Relaxed structures: Pt3In2 with Pb on 2 of 8 In sites

The cell and atoms relaxed within their starting symmetry. The learned potential PET-MAD chose the sites of any additives.

The crystal (In6Pb2Pt12), relaxed in r2SCAN:
{"group": "P6_3mc", "cell": {"a": 5.637, "c": 14.054}, "sites": [["In", "2a", 0, 0, 0.2503], ["In", "2b", "1/3", "2/3", 0.2519], ["In", "2b", "1/3", "2/3", 0.9189], ["Pb", "2b", "1/3", "2/3", 0.5794], ["Pt", "6c", 0.1642, 0.3284, 0.4064], ["Pt", "6c", 0.1656, 0.3313, 0.0934]]}
